Relaxed crystal structures

Cu2ScSe3 (C2/m), relaxed in r2SCAN:
{"group": "C2/m", "cell": {"a": 19.442, "b": 3.809, "c": 6.838, "beta": 96.58}, "sites": [["Cu", "4i", 0.0437, 0, 0.1684], ["Cu", "4i", 0.2918, 0, 0.5698], ["Sc", "4i", 0.3468, 0, 0.9661], ["Se", "4i", 0.0818, 0, 0.8412], ["Se", "4i", 0.2464, 0, 0.2267], ["Se", "4i", 0.4141, 0, 0.6439]]}
